Relaxed surfaces of Li2Rh2C (P4/mmm)

Miller indices refer to the conventional cell with roughly a = 4.0 Å, c = 4.1 Å. A slab's termination, or an adsorbate's site, needn't be the most stable one. Unless it was free, the lattice is the bulk crystal's, which may come from another functional.

A (113) slab (18 C, 36 Li and 36 Rh atoms), relaxed in r2SCAN:
90
Lattice="9.7051 0 0 -3.1834 10.6512 0 0 0 25.4145" pbc="T T F"
Li 5.839 4.649 6.93
Li 4.589 10.066 6.902
C 0.607 0.175 7.278
Rh 6.797 9.151 7.848
Rh 9.112 1.387 7.853
Rh 8.111 3.921 7.932
Rh 7.341 6.483 7.951
Li 4.466 1.316 8.091
Li 2.842 6.67 8.111
C 7.283 2.258 8.348
C 5.735 7.433 8.346
Li 1.714 0.511 9.024
Rh 6.724 0.536 9.027
Rh 4.321 8.564 9.025
Rh 5.793 3.242 9.11
Li -0.013 5.785 9.136
Rh 5.019 5.794 9.109
Li 1.039 3.213 9.185
Li -0.496 8.545 9.17
C 4.064 4.115 9.493
C 2.583 9.474 9.472
Rh 3.403 2.446 10.236
Rh 2.577 5.137 10.231
Rh 1.879 7.807 10.215
Li 6.719 7.771 10.245
Rh 1.094 10.487 10.218
Li 8.273 2.507 10.259
Li 5.956 10.482 10.283
Li 7.466 5.126 10.369
C 2.627 0.763 10.868
C 1.023 6.128 10.881
Li 3.505 9.752 11.404
Rh 1.04 1.759 11.496
Li 5.895 1.763 11.499
Rh 0.235 4.429 11.526
Li 4.984 4.39 11.458
Rh -0.529 7.111 11.508
Li 4.308 7.089 11.481
Rh -1.306 9.735 11.481
C -0.545 2.733 12.13
C -2.148 8.065 12.129
Li 3.493 1.044 12.707
Rh 8.346 1.044 12.707
Li 2.649 3.691 12.726
Rh 7.539 3.691 12.733
Li 1.901 6.37 12.707
Rh 6.754 6.37 12.707
Li 1.154 9.048 12.688
Rh 5.968 9.048 12.681
C 5.951 4.674 13.285
C 4.348 10.006 13.285
Li 1.091 0.325 13.916
Rh 5.946 0.329 13.918
Rh 5.109 3.004 13.934
Li -0.506 5.65 13.933
Rh 4.332 5.628 13.907
Rh 3.567 8.31 13.888
Li 0.297 2.987 14.01
Li -1.182 8.349 13.956
C 4.359 1.325 14.546
C 2.78 6.611 14.533
Li 6.041 7.613 15.045
Li 7.552 2.257 15.131
Rh 2.708 2.252 15.197
Rh 1.924 4.932 15.199
Li 6.789 4.969 15.17
Rh 1.226 7.603 15.183
Li 5.235 10.232 15.156
Rh 0.399 10.293 15.179
C 1.22 3.265 15.943
C -0.262 8.624 15.922
Li 4.299 4.194 16.244
Li 2.763 9.526 16.229
Rh -1.216 6.945 16.305
Li 3.816 6.954 16.279
Rh -1.99 9.497 16.304
Rh 0.262 1.552 16.387
Li 5.272 1.577 16.391
Rh -0.518 4.175 16.39
C 7.773 5.306 17.069
C 6.225 10.481 17.066
Li 2.52 0.772 17.323
Li 0.961 6.069 17.303
Rh 6.167 6.256 17.463
Rh 5.396 8.818 17.482
Rh 7.579 0.701 17.561
Rh 6.711 3.588 17.567
C 6.379 1.913 18.137
Li -0.786 2.673 18.513
Li -2.037 8.09 18.484

A (211) slab (14 C, 28 Li and 28 Rh atoms), relaxed in r2SCAN with the first 26 atoms held:
70
Lattice="6.917 0 0 0.4343 11.3755 0 0 0 25.6558" pbc="T T F"
Rh 4.575 1.315 11.211
C 1.225 4.159 11.211
Li 4.684 4.159 11.211
Rh 4.792 7.003 11.211
C 1.442 9.847 11.211
Li 4.901 9.847 11.211
Li 6.917 2.716 12.02
Rh 7.026 5.56 12.02
Li 7.134 8.404 12.02
Rh 7.243 11.248 12.02
Li 2.233 1.273 12.828
C 5.692 1.273 12.828
Rh 2.342 4.117 12.828
Li 2.45 6.96 12.828
C 5.909 6.96 12.828
Rh 2.559 9.804 12.828
Rh 4.575 2.673 13.636
Li 4.684 5.517 13.636
Rh 4.792 8.361 13.636
Li 4.901 11.205 13.636
Rh 6.808 1.23 14.444
C 3.459 4.074 14.444
Li 6.917 4.074 14.444
Rh 7.026 6.918 14.444
C 3.676 9.762 14.444
Li 7.134 9.762 14.444
Li 6.472 0.5 7.156
Rh 0.26 3.109 7.176
C 6.017 4.308 7.954
Rh 2.199 1.551 8.148
Li 2.405 4.327 8.099
Rh 2.632 7.111 8.131
Li 2.571 10.048 8.073
C 6.12 10.121 8.079
Li 4.714 2.706 8.409
Li 4.98 8.42 8.458
Rh 4.898 11.327 8.733
Rh 4.851 5.548 8.758
Rh 7.238 9.904 9.496
C 3.461 1.428 9.597
Li 6.88 1.375 9.641
Rh 7.054 4.155 9.616
Li 7.137 6.914 9.592
C 3.757 7.056 9.589
Rh 2.324 2.782 10.433
Rh 2.514 8.497 10.365
Li 2.488 5.635 10.474
Li 2.65 11.351 10.453
Li 2.332 8.345 15.053
Rh 2.352 5.503 15.237
Li 2.19 2.735 15.423
Rh 2.613 11.106 15.356
Li 4.726 6.702 15.643
Li 4.395 1.259 15.901
C 0.936 1.145 16.061
Rh 4.566 4.045 16.052
C 1.282 6.934 16.121
Rh 4.616 9.351 16.184
Li 7.098 5.27 16.68
Rh 6.719 2.642 16.94
Li 6.878 10.945 16.891
Rh 6.795 7.914 16.992
Rh 2.839 7.255 17.28
C 4.773 7.844 17.394
Rh 1.948 1.108 17.617
C 5.71 4.1 17.67
Li 2.428 9.77 17.713
Li 2.627 4.646 17.776
Rh 5.065 5.855 18.002
Li 4.521 2.476 18.332

A (112) slab (14 C, 28 Li and 28 Rh atoms), relaxed in r2SCAN with the first 24 atoms held:
70
Lattice="8.8736 0 0 1.9101 8.6656 0 0 0 25.9192" pbc="T T F"
Rh 4.606 1.919 11.305
Rh 2.865 4.085 11.305
Rh 9.998 6.251 11.305
Rh 8.257 8.418 11.305
Li 0.169 0.136 12.133
C 2.865 2.302 12.133
Li 7.302 2.302 12.133
Li 5.561 4.469 12.133
Li 3.82 6.635 12.133
C 8.257 6.635 12.133
Rh 2.865 0.52 12.96
Rh 1.124 2.686 12.96
Rh 8.257 4.853 12.96
Rh 6.516 7.019 12.96
Li 5.561 0.904 13.787
Li 3.82 3.07 13.787
C 8.257 3.07 13.787
Li 2.079 5.236 13.787
C 4.775 7.403 13.787
Li 9.212 7.403 13.787
Rh 8.257 1.287 14.614
Rh 6.516 3.454 14.614
Rh 4.775 5.62 14.614
Rh 3.035 7.786 14.614
C 9.669 4.206 7.327
Li 3.8 6.622 7.33
Li 7.508 2.47 7.355
Rh 1.118 2.575 8.023
Rh 8.145 4.875 8.021
Rh 2.664 0.312 8.11
Rh 6.267 6.87 8.113
C 0.89 0.641 8.724
C 6.209 5.065 8.723
Li 5.27 0.671 8.934
Li 3.747 3.032 8.946
Li 1.834 5.04 8.907
Li 9.157 7.34 8.944
Rh 8.115 1.175 9.607
Rh 6.376 3.34 9.607
Rh 4.576 5.52 9.672
Rh 2.891 7.614 9.673
Li 1.926 1.501 10.443
Li 7.272 5.893 10.441
C 6.347 1.535 10.471
Li 9.052 3.708 10.505
C 2.836 5.844 10.517
Li 5.564 8.04 10.538
Li 2.07 1.665 15.415
C 4.776 3.837 15.448
Li 7.467 5.998 15.381
C 10.197 8.194 15.402
Li 9.196 3.872 15.477
Li 5.76 8.146 15.478
Rh 10.141 6.424 16.246
Rh 8.456 8.519 16.247
Rh 4.745 2.033 16.313
Rh 3.007 4.197 16.313
Li 0.413 0.333 17.013
Li 7.375 2.341 16.973
Li 5.852 4.702 16.986
Li 3.874 6.698 16.975
C 4.914 0.308 17.196
C 1.358 4.732 17.195
Rh 8.456 5.062 17.807
Rh 6.763 7.168 17.807
Rh 2.976 0.501 17.897
Rh 1.127 2.8 17.9
C 1.453 1.168 18.592
Li 3.614 2.905 18.565
Li 9.229 7.417 18.589

A (210) slab (12 C, 24 Li and 24 Rh atoms), relaxed in r2SCAN:
60
Lattice="8.234 0 0 0 8.7885 0 0 0 24.8862" pbc="T T F"
Li 0.109 8.202 7.222
Rh 1.98 3.593 7.473
Li 4.009 1.293 7.67
Li 8.019 2.176 7.858
C 1.899 1.835 8.107
Rh 1.342 5.976 8.23
C 6.03 1.701 8.255
Rh 6.953 6.166 8.263
Rh 6.273 8.767 8.798
Rh 1.939 0.064 8.865
Li 4.233 4.187 8.864
Li 4.132 7.106 9.197
Li 8.23 4.209 9.456
C 2.059 7.002 9.662
Rh 6.135 2.597 9.837
C 6.205 6.964 9.765
Rh 2.058 2.661 9.887
Li 0.026 7.06 10.198
Li 4.108 0.894 10.488
Li 0.016 0.957 10.578
Rh 2.101 5.244 10.705
Rh 6.152 5.202 10.691
Rh 2.107 7.903 11.448
Rh 6.187 7.881 11.495
C 2.106 3.542 11.658
Li 4.157 3.51 11.65
C 6.215 3.556 11.686
Li 0.048 3.41 11.869
Li 4.135 6.228 12.234
Rh 2.132 1.732 12.437
Rh 6.249 1.784 12.449
Li 0.018 6.076 12.652
Li 4.165 0.105 13.017
Li 0.04 0.006 13.236
C 2.098 8.748 13.2
C 6.223 8.762 13.229
Rh 2.07 4.423 13.392
Rh 6.224 4.401 13.438
Rh 2.035 7.102 14.195
Rh 6.218 7.06 14.181
Li 4.133 2.559 14.308
Li 8.225 2.622 14.399
Li 4.143 5.244 14.688
Rh 2.018 0.919 15.049
Rh 6.175 0.855 15
C 2.088 5.34 15.122
C 6.176 5.302 15.224
Li 4.113 8.095 15.43
Li 0.015 5.198 15.689
Rh 6.056 3.452 16.021
Li 0.116 8.117 16.023
Rh 2.156 3.537 16.088
C 1.913 1.814 16.631
Rh 2.836 6.138 16.624
Rh 5.459 6.328 16.657
C 6.016 1.68 16.779
Li 3.902 1.34 17.028
Li 8.127 2.222 17.216
Rh 6.097 8.711 17.413
Li 4.226 4.102 17.664

A (210) slab (18 C, 36 Li and 36 Rh atoms), relaxed in r2SCAN:
90
Lattice="8.234 0 0 0 8.7885 0 0 0 30.1594" pbc="T T F"
Li 0.126 8.218 7.176
Rh 1.948 3.598 7.488
Li 4.003 1.361 7.777
Li 8.01 2.214 7.8
C 1.875 1.832 8.099
C 6.068 1.641 8.198
Rh 1.328 6.014 8.266
Rh 6.968 6.19 8.288
Rh 6.281 8.727 8.771
Rh 1.918 0.064 8.852
Li 4.167 4.241 8.878
Li 4.12 7.121 9.317
Li 8.225 4.209 9.471
C 2.043 7.019 9.738
Rh 6.084 2.575 9.765
C 6.199 6.963 9.825
Rh 2.05 2.645 9.892
Li 0.012 7.138 10.199
Li 4.074 0.871 10.613
Li 0.003 0.984 10.556
Rh 2.117 5.24 10.699
Rh 6.107 5.175 10.654
Rh 2.094 7.93 11.485
Rh 6.141 7.911 11.51
C 2.104 3.511 11.64
Li 4.143 3.49 11.619
C 6.204 3.49 11.606
Li 0.041 3.402 11.883
Li 4.123 6.185 12.328
Rh 6.212 1.732 12.396
Rh 2.104 1.735 12.484
Li 0.038 6.078 12.544
Li 0.027 0.005 13.201
Li 4.141 0.035 13.268
Rh 6.188 4.368 13.336
C 2.088 8.765 13.316
C 6.196 8.775 13.323
Rh 2.113 4.39 13.364
Rh 6.192 7.012 14.136
Rh 2.108 7.023 14.162
Li 0.051 2.574 14.33
Li 4.138 2.624 14.279
Rh 6.206 0.907 15.049
Li 4.152 5.324 15.019
Rh 2.089 0.85 15.11
Li 0.035 5.222 15.141
C 2.093 5.28 15.096
C 6.21 5.266 15.064
Li 4.168 7.972 15.829
Li 0.02 7.923 15.88
Rh 2.075 3.534 16.023
Rh 6.225 3.523 15.998
C 2.079 1.772 16.837
C 6.205 1.781 16.843
Rh 2.071 6.178 16.823
Rh 6.23 6.157 16.796
Li 0.024 1.722 16.892
Li 4.144 1.753 16.959
Li 4.156 4.468 17.615
Rh 6.221 0.023 17.675
Rh 2.095 0.026 17.764
Li 0.006 4.362 17.831
Li 4.158 7.144 18.276
C 6.221 7.036 18.519
Li 0.026 7.056 18.54
Rh 2.024 2.635 18.649
C 2.087 7.056 18.554
Rh 6.211 2.616 18.675
Li 8.191 0.887 19.546
Rh 6.234 5.306 19.461
Rh 1.99 5.371 19.506
Li 4.12 0.774 19.603
Li 4.129 3.409 19.96
C 2.082 3.584 20.335
Rh 6.167 7.902 20.267
C 6.16 3.527 20.421
Rh 1.967 7.971 20.394
Li 4.108 6.337 20.688
Li 0.003 3.425 20.842
Rh 6.035 1.694 21.308
Li 0.05 6.305 21.282
Rh 2.164 1.82 21.388
Rh 2.851 4.356 21.872
Rh 5.445 4.532 21.893
C 1.951 0.117 21.962
C 5.992 8.714 22.06
Li 8.12 0.397 22.383
Li 3.893 8.332 22.359
Rh 6.066 6.948 22.671
Li 4.243 2.328 22.983

A (103) slab (16 C, 32 Li and 32 Rh atoms), relaxed in r2SCAN:
80
Lattice="7.8607 0 0 0 12.4892 0 0 0 24.7051" pbc="T T F"
Li 2.012 7.346 6.886
Rh 0.06 11.188 7.24
C 3.88 9.395 7.805
C 7.709 9.441 7.781
Rh 2.053 9.679 7.923
Rh 5.71 9.843 7.856
Li 1.961 3.572 8.065
Li 5.92 3.584 8.065
Li 3.959 0.982 8.475
Li 7.854 1.163 8.549
Rh 4.006 7.633 8.533
Rh 7.791 7.728 8.471
C -0.001 5.695 8.923
C 3.941 5.698 8.913
Rh 1.939 5.881 9.033
Rh 5.929 5.828 9.095
Li 1.822 11.905 9.438
Li 6.044 11.907 9.45
Rh 3.916 3.891 9.63
Rh 0.036 3.882 9.682
Li 3.935 10.141 9.801
Li 7.842 10.07 9.817
Rh 1.98 2.007 10.294
C 3.938 2.001 10.293
Rh 5.898 2.05 10.293
C 0.009 2.043 10.406
Li 1.994 8.329 10.369
Li 5.867 8.35 10.42
Li 3.938 6.418 10.918
Li 0 6.451 10.917
Rh 3.953 0.183 11.058
Rh 7.853 0.232 11.152
Li 1.966 4.583 11.596
Li 5.907 4.601 11.58
C 0.006 10.83 11.771
Rh 1.968 10.845 11.771
C 3.935 10.825 11.763
Rh 5.904 10.818 11.783
Li 3.943 2.686 12.272
Rh 0.022 8.94 12.319
Rh 3.918 8.946 12.328
Li 7.858 2.71 12.376
Rh 1.973 7.04 12.876
C 0.005 7.06 12.885
C 3.935 7.056 12.877
Rh 5.897 7.067 12.864
Li 1.975 0.814 13.051
Li 5.894 0.795 13.067
Rh 3.949 5.165 13.495
Rh 7.848 5.213 13.59
Li 3.941 11.434 13.731
Li 0.002 11.467 13.73
C 3.932 3.354 14.241
Li 5.934 9.536 14.228
Li 1.947 9.556 14.278
Rh 5.904 3.347 14.354
C 0.002 3.395 14.355
Rh 1.961 3.389 14.353
Li 0.005 7.745 14.846
Li 3.959 7.815 14.831
Rh 0.024 1.505 15.017
Rh 3.904 1.514 14.965
Li 2.118 5.981 15.209
Li 5.757 5.979 15.197
Rh 2.001 12.004 15.614
Rh 5.872 12.057 15.552
C -0.001 12.188 15.734
C 3.941 12.191 15.724
Li 3.948 4.233 16.099
Rh 7.795 10.252 16.114
Li 7.842 4.414 16.172
Rh 4.01 10.158 16.177
Li 1.979 1.824 16.582
Li 5.882 1.812 16.582
Rh 1.887 8.207 16.724
Rh 6.091 8.042 16.791
C 0.06 8.49 16.842
C 4.092 8.444 16.867
Rh 3.881 6.698 17.407
Li 1.929 10.539 17.761

A (211) slab (14 C, 28 Li and 28 Rh atoms), relaxed in r2SCAN:
70
Lattice="5.6919 0 0 -0.5278 13.824 0 0 0 25.6558" pbc="T T F"
Rh 2.591 0.117 7.219
Li 4.845 13.544 7.189
Li 1.198 2.232 8.04
C 0.96 12.695 8.008
Rh 3.998 2.16 8.11
C 0.961 5.766 8.081
Li 1.102 9 8.072
Li 2.766 4.667 8.221
Rh 3.984 9.209 8.174
Li 2.632 11.49 8.346
Rh -0.165 4.481 8.698
Rh -0.275 11.471 8.734
Rh 1.26 6.821 9.526
C 4.041 3.417 9.551
Li 4.185 6.806 9.594
C 3.941 10.361 9.627
Rh 0.912 13.791 9.64
Li 3.75 13.728 9.676
Rh 2.75 2.191 10.393
Li 5.577 2.219 10.42
Rh 2.566 9.07 10.382
Li -0.27 9.144 10.468
Li 1.411 4.481 11.045
Rh 4.197 4.5 11.14
Li 1.161 11.433 11.117
C 1.247 7.97 11.239
Rh 3.94 11.43 11.214
C 1.409 1.065 11.256
Rh -0.087 6.792 12.022
Li 2.717 6.788 12.05
Rh -0.447 13.713 12.059
Li 2.376 13.747 12.122
Rh 1.489 2.183 12.828
Li 4.335 2.183 12.828
C 4.243 5.626 12.787
Rh 1.225 9.095 12.828
Li 4.071 9.095 12.828
C 3.899 12.564 12.869
Li 0.074 4.443 13.534
Rh 2.897 4.477 13.597
Li -0.267 11.402 13.606
Rh 2.537 11.398 13.634
C 1.569 3.301 14.4
Rh 4.202 6.761 14.442
C 1.203 10.22 14.417
Li 1.289 6.757 14.539
Rh 3.944 13.69 14.516
Li 1.039 13.709 14.611
Li 3.093 2.148 15.236
Li 2.72 9.046 15.188
Rh 0.228 2.175 15.263
Rh -0.116 9.121 15.274
Rh 1.538 4.399 16.016
Li 4.392 4.462 15.98
C 4.201 7.829 16.029
C 4.629 0.949 16.105
Rh 1.19 11.369 16.13
Li 3.957 11.385 16.062
Rh 2.725 6.719 16.922
Rh 2.616 13.709 16.958
Li -0.182 6.7 17.31
Li -0.316 13.524 17.435
Rh 4.671 2.206 17.546
Rh 4.158 8.982 17.482
Li 1.78 2.134 17.616
C 1.491 5.495 17.648
Li 1.348 9.19 17.584
C 1.489 12.424 17.575
Rh 0.387 4.249 18.437
Li 3.297 4.646 18.467

A (001) slab (8 C, 16 Li and 16 Rh atoms), relaxed in r2SCAN:
40
Lattice="3.9304 0 0 0 7.8607 0 0 0 30.8081" pbc="T T F"
Li 0 0.741 7.311
Li 1.965 5.737 7.613
C 0 3.89 9.14
Rh 1.965 7.85 9.145
Rh 1.965 3.839 9.241
Rh 0 5.862 9.2
C 0 7.842 9.223
Rh 0 1.947 9.439
Li 0 3.936 11.261
Li 1.965 5.83 11.251
Li 0 7.803 11.296
Li 1.965 1.956 11.37
C 0 3.9 13.339
Rh 0 5.865 13.314
C 0 7.83 13.349
Rh 0 1.935 13.351
Rh 1.965 3.906 13.362
Rh 1.965 7.826 13.357
Li 1.965 1.936 15.408
Li 0 3.901 15.399
Li 1.965 5.866 15.4
Li 0 7.832 15.409
Rh 1.965 7.836 17.447
Rh 0 1.935 17.494
C 0 3.9 17.459
Rh 1.965 3.895 17.452
Rh 0 5.865 17.457
C 0 7.831 17.469
Li 1.965 5.886 19.438
Li 0 0.006 19.547
Li 0 3.872 19.512
Li 1.965 1.899 19.557
Rh 0 5.877 21.369
Rh 0 1.932 21.608
C 0 3.912 21.585
Rh 1.965 7.77 21.567
Rh 1.965 3.919 21.663
C 0 7.82 21.668
Li 1.965 1.807 23.195
Li 0 4.672 23.497

A (211) slab (7 C, 14 Li and 14 Rh atoms), relaxed in r2SCAN with the first 15 atoms held:
35
Lattice="5.6919 0 0 -0.2639 6.912 0 0 0 24.8475" pbc="T T F"
Rh 1.489 2.183 10.403
Li 4.335 2.183 10.403
C 4.203 5.639 10.403
Li 0 4.47 11.211
Rh 2.846 4.47 11.211
C 1.489 3.301 12.02
Li 1.357 6.757 12.02
Rh 4.203 6.757 12.02
Rh 0.132 2.131 12.828
Li 2.978 2.131 12.828
C 4.467 0.962 13.636
Rh 1.489 4.418 13.636
Li 4.335 4.418 13.636
Li 0 6.705 14.444
Rh 2.846 6.705 14.444
C 3.95 3.485 7.234
Li 3.989 6.634 7.223
Rh 1.44 0.015 7.314
Li -0.032 2.287 7.632
Rh 2.881 2.197 7.897
Li 1.46 4.492 8.748
Rh 4.217 4.497 8.724
C 1.402 1.113 8.811
Rh -0.181 6.736 9.543
Li 2.674 6.828 9.639
Rh 4.452 2.044 15.245
Li 1.602 2.097 15.194
C 1.484 5.494 15.282
Rh 0.052 4.36 16.089
Li 2.798 4.323 16.467
Rh 1.614 6.772 16.726
Li 4.433 6.665 16.819
C 4.475 3.147 16.866
Rh 3.353 1.89 17.643
Li 0.579 2.318 17.704
